Relaxed surfaces of Cu2HgGeTeSe3 (Cm)

Miller indices refer to the conventional cell with roughly a = 8.3 Å, b = 8.3 Å, c = 7.0 Å, beta = 125.9°. A slab's termination, or an adsorbate's site, needn't be the most stable one. Unless it was free, the lattice is the bulk crystal's, which may come from another functional.

A (001) slab (6 Cu, 3 Ge, 3 Hg, 9 Se and 3 Te atoms), relaxed in r2SCAN+rVV10 with the first 14 atoms held:
24
Lattice="5.8665 0 0 -0.0221 5.8665 0 0 0 31.0919" pbc="T T F"
Se 2.823 3.032 11.365
Te 0.089 5.756 11.46
Cu 1.497 1.594 12.741
Cu 4.257 4.364 12.741
Se 3.017 0.157 13.94
Se 5.699 2.849 13.94
Ge 4.413 1.448 15.432
Hg 1.392 4.458 15.452
Se 5.72 0.146 16.975
Te 2.986 2.87 17.07
Cu 1.287 1.477 18.351
Cu 4.372 4.574 18.351
Se 0.025 3.137 19.551
Se 2.707 5.83 19.551
Se 0.338 2.905 8.287
Cu 4.447 4.293 8.255
Se 2.732 5.741 8.295
Hg 4.394 1.496 9.78
Ge 1.516 4.338 9.817
Ge 1.433 4.414 21.037
Hg 4.367 1.499 21.112
Se 2.546 2.931 22.543
Te 0.227 0.054 22.795
Cu 4.251 4.358 22.759

A (001) slab (6 Cu, 3 Ge, 3 Hg, 9 Se and 3 Te atoms), relaxed in r2SCAN+rVV10 with the first 8 atoms held:
24
Lattice="5.8665 0 0 -0.0221 5.8665 0 0 0 29.5684" pbc="T T F"
Se 5.72 0.146 12.741
Te 2.986 2.87 12.836
Cu 1.287 1.477 14.117
Cu 4.372 4.574 14.117
Se 0.025 3.137 15.316
Se 2.707 5.83 15.316
Hg 4.289 1.572 16.828
Ge 1.421 4.428 16.808
Te 0.535 5.312 7.248
Se 2.377 3.476 7.381
Cu 1.495 1.519 8.431
Cu 4.331 4.366 8.431
Se 3.088 0.167 9.699
Se 5.689 2.777 9.699
Ge 4.41 1.451 11.21
Hg 1.396 4.454 11.168
Se 2.741 3.114 18.338
Te -0.017 5.862 18.454
Cu 1.463 1.661 19.757
Cu 4.189 4.397 19.757
Se 2.981 0.205 20.946
Se 5.65 2.885 20.946
Hg 0.442 5.404 22.123
Ge 4.479 1.382 22.537

A (110) slab (12 Cu, 6 Ge, 6 Hg, 18 Se and 6 Te atoms), relaxed in r2SCAN+rVV10 with the first 22 atoms held:
48
Lattice="6.9427 0 0 -2.0468 10.6628 0 0 0 29.9102" pbc="T T F"
Se 4.649 4.477 11.646
Se 0.154 9.808 11.646
Hg 5.852 2.161 12.347
Hg 1.357 7.492 12.347
Te 1.543 2.705 13.018
Te 3.991 8.037 13.018
Cu 2.448 0.421 13.671
Cu 4.896 5.752 13.671
Se 4.649 0.997 14.469
Se 0.154 6.329 14.469
Ge 1.405 4.339 15.032
Ge 3.853 9.671 15.032
Se 3.739 4.706 15.485
Se -0.755 10.037 15.485
Cu 4.896 2.715 16.134
Cu 0.401 8.047 16.134
Se 0.154 3.377 16.863
Se 2.602 8.709 16.863
Hg 1.357 1.061 17.563
Hg 3.805 6.392 17.563
Te 3.991 1.606 18.235
Te -0.504 6.937 18.235
Te 5.847 3.835 7.644
Te 1.668 9.5 7.59
Hg -0.648 8.452 8.191
Cu 2.086 7.403 8.895
Cu 0.079 2.093 9.024
Se 2.391 2.236 9.068
Se 4.459 7.274 9.348
Ge 5.84 5.218 9.707
Ge 3.463 0.286 9.857
Se 5.852 0.475 10.257
Se 1.205 5.779 10.289
Cu 2.466 3.771 10.872
Cu 4.923 9.117 10.903
Cu 0.221 4.583 18.973
Cu 2.762 9.943 18.971
Se 2.516 5.222 19.603
Se -1.931 10.578 19.667
Ge 3.927 3.351 20.179
Ge -0.773 8.498 20.296
Se 1.686 8.67 20.743
Cu 0.565 1.927 20.791
Se 6.106 3.794 20.947
Cu 3.391 6.909 20.915
Hg 3.386 0.27 21.663
Se 2.537 2.552 22.03
Se 5.147 7.661 22.168

A (11-1) slab (12 Cu, 6 Ge, 6 Hg, 18 Se and 6 Te atoms), relaxed in r2SCAN+rVV10 with the first 22 atoms held:
48
Lattice="6.9733 0 0 -2.136 10.6895 0 0 0 29.8027" pbc="T T F"
Se 3.367 1.6 11.653
Se -1.188 6.944 11.653
Hg 2.12 3.876 12.311
Hg 4.539 9.221 12.311
Se -0.427 3.317 13.022
Se 1.992 8.662 13.022
Cu 3.313 0.168 13.569
Cu 5.731 5.513 13.569
Te 3.401 5.046 14.473
Te -1.154 10.391 14.473
Ge -0.355 1.873 14.96
Ge 2.063 7.218 14.96
Se 4.29 1.394 15.4
Se -0.264 6.739 15.4
Cu 3.136 3.301 16.303
Cu -1.419 8.646 16.303
Se 0.869 2.754 16.834
Se 3.287 8.099 16.834
Hg -0.378 5.031 17.492
Hg 2.041 10.376 17.492
Se 4.049 4.472 18.203
Se -0.506 9.817 18.203
Se 4.288 7.223 7.807
Se 2.175 2.257 7.874
Hg -0.409 8.105 8.171
Cu 4.051 9.25 8.93
Te 5.658 3.747 8.961
Cu 1.147 3.969 9.076
Te 1.527 9.458 9.264
Ge 2.165 0.915 9.702
Ge 4.508 5.838 9.87
Se 6.849 0.301 10.287
Se 2.13 5.668 10.303
Cu 5.586 2.294 11.034
Cu 1.013 7.664 11.058
Cu 0.93 1.356 18.785
Cu 3.233 6.67 18.776
Te 5.507 0.865 19.61
Te 0.88 6.21 19.702
Ge 3.996 2.923 20.076
Ge -0.344 8.507 20.219
Se 4.179 8.114 20.531
Se 1.835 2.332 20.763
Cu 0.321 4.096 20.917
Cu 2.479 9.728 21.03
Hg 4.577 5.939 21.614
Se 5.271 3.625 22.067
Se 0.516 9.366 22.153

A (20-1) slab (6 Cu, 3 Ge, 3 Hg, 9 Se and 3 Te atoms), relaxed in r2SCAN+rVV10 with the first 8 atoms held:
24
Lattice="6.9733 0 0 -2.0564 6.6632 0 0 0 24.8406" pbc="T T F"
Se 2.072 0.833 11.299
Hg 4.618 1.738 11.286
Se 4.732 4.438 11.299
Ge 0.086 5.082 11.394
Cu 1.256 1.789 13.349
Se 1.311 4.179 13.258
Cu 3.578 4.935 13.349
Te 5.899 0.793 13.555
Ge 4.715 1.666 6.95
Se 2.257 1.24 7.131
Se 4.398 4.141 7.131
Hg -0.392 5.435 7.541
Se 5.794 0.87 9.074
Cu 1.1 1.577 9.199
Cu 3.735 5.147 9.199
Te 1.384 4.125 9.352
Se 2.285 1.014 15.373
Se 4.621 4.18 15.373
Ge 4.572 1.772 15.59
Hg 0.332 4.901 15.723
Cu 0.814 1.933 16.957
Cu 3.31 5.315 16.957
Se 5.709 0.933 17.479
Te 1.442 4.082 18.058

A (001) slab (4 Cu, 2 Ge, 2 Hg, 6 Se and 2 Te atoms), relaxed in RPBE with the first 11 atoms held:
16
Lattice="6.0474 0 0 -0.0089 6.0474 0 0 0 25.8399" pbc="T T F"
Cu 1.579 1.46 6.998
Se 0.142 3.224 7.111
Se 2.99 5.734 7.109
Hg 4.531 1.516 8.614
Ge 1.566 4.48 8.677
Se 2.906 3.137 10.262
Te 0.104 5.935 10.357
Cu 1.54 1.641 11.67
Cu 4.4 4.505 11.67
Se 3.107 0.167 12.921
Se 5.876 2.941 12.921
Ge 4.553 1.495 14.424
Hg 1.504 4.532 14.567
Se 6.037 0.337 15.992
Te 3.037 2.768 16.24
Cu 4.593 4.648 16.298

A (001) slab with H added as an adsorbate (4 Cu, 2 Ge, 1 H, 2 Hg, 6 Se and 2 Te atoms), relaxed in RPBE with the first 11 atoms held:
17
Lattice="6.0474 0 0 -0.0089 6.0474 0 0 0 25.8399" pbc="T T F"
Cu 1.579 1.46 6.998
Se 0.142 3.224 7.111
Se 2.99 5.734 7.109
Hg 4.531 1.516 8.614
Ge 1.566 4.48 8.677
Se 2.906 3.137 10.262
Te 0.104 5.935 10.357
Cu 1.54 1.641 11.67
Cu 4.4 4.505 11.67
Se 3.107 0.167 12.921
Se 5.876 2.941 12.921
Ge 4.51 1.524 14.42
Hg 1.361 4.544 14.647
H 3.508 2.435 15.49
Se 5.974 0.464 16.014
Cu 4.308 5.091 16.669
Te 2.562 3.424 16.959
